Relaxed structures: In0.25Ga0.75As0.4375P0.5625/In0.1875Al0.8125P on GaAs(001)

Each layer is strained to the substrate's lattice, and an alloy is one quasirandom cell.

A superlattice of the two layers (Al20As11Ga18In10P37), relaxed in r2SCAN:
96
Lattice="7.9917 0 0 0 7.9917 0 0 0 33.1393" pbc="T T T"
Ga 0.041 4.05 0.634
Ga 0.005 7.952 0.553
Ga 3.988 7.964 0.601
Ga 3.949 4.04 0.683
P 1.98 4.109 2.02
As 6.005 4.09 2.025
As 1.971 7.902 1.987
As 6.018 7.903 1.969
In 1.934 2.04 3.464
In 6.057 1.979 3.517
Ga 1.973 5.973 3.491
Ga 6.011 6.017 3.507
P 3.998 6.064 4.802
P 7.981 5.982 4.878
As 3.978 1.909 5.017
P 0.018 2.014 5.093
Ga 7.979 4.049 6.331
Ga 0.029 7.939 6.276
Ga 3.961 7.879 6.329
In 4.024 4.087 6.389
P 1.972 7.864 7.629
P 1.883 4.104 7.721
As 6.017 7.964 7.721
P 6.12 4.008 7.812
In 1.941 1.964 9.075
Ga 6.066 2.023 9.146
Ga 1.919 6.008 9.081
Ga 6.073 5.96 9.138
As 3.98 5.988 10.431
P 0.016 6.004 10.492
As 4.072 2 10.571
P 7.923 1.989 10.619
Ga 3.95 4.049 11.91
Ga 0.033 4.051 11.869
Ga 4.012 7.936 11.909
Ga 7.976 7.939 11.868
P 1.989 4.096 13.238
As 5.992 4.111 13.253
As 1.983 7.894 13.279
As 6.01 7.87 13.316
In 1.969 2.057 14.725
Ga 1.998 5.931 14.749
In 6.022 2.02 14.765
Ga 5.989 5.96 14.826
P 0.015 5.881 16.111
P 3.977 5.972 16.153
As 3.982 1.997 16.338
P 0.012 2.105 16.293
Al 0.005 4.037 17.617
Al 3.991 4.07 17.606
In 0.014 7.943 17.604
Al 3.983 7.9 17.589
P 2.016 4.032 18.948
P 5.976 4.034 18.937
P 2.115 7.962 19.026
P 5.879 7.961 19.001
Al 2.052 2.015 20.263
Al 5.939 2.012 20.251
Al 2.043 5.982 20.325
Al 5.948 5.985 20.314
P 7.989 1.997 21.462
P 7.989 5.997 21.517
P 3.999 2.009 21.674
P 3.998 5.987 21.711
Al 3.997 0.009 23.034
In 7.991 0.015 23.028
Al 3.997 3.991 23.024
In 7.99 3.983 23.026
P 2.11 3.994 24.445
P 5.881 3.994 24.446
P 2.098 0.006 24.467
P 5.893 0.006 24.468
Al 2.049 2.013 25.763
Al 5.943 2.013 25.761
Al 2.048 5.984 25.761
Al 5.943 5.983 25.76
P 7.99 2.095 26.985
P 7.99 5.903 26.993
P 3.997 1.997 27.146
P 3.997 6.001 27.154
In 7.985 0.01 28.431
Al 7.99 3.993 28.408
Al 3.999 0.011 28.478
Al 3.996 3.992 28.458
P 1.989 3.987 29.758
P 6.001 3.987 29.765
P 2.086 0.017 29.865
P 5.903 0.018 29.886
Al 2.009 2.027 31.144
Al 2.014 5.973 31.088
Al 5.976 5.965 31.105
Al 5.98 2.037 31.164
P 0.007 5.978 32.364
P 3.986 5.966 32.42
P 0.009 2.024 32.458
P 3.983 2.038 32.496
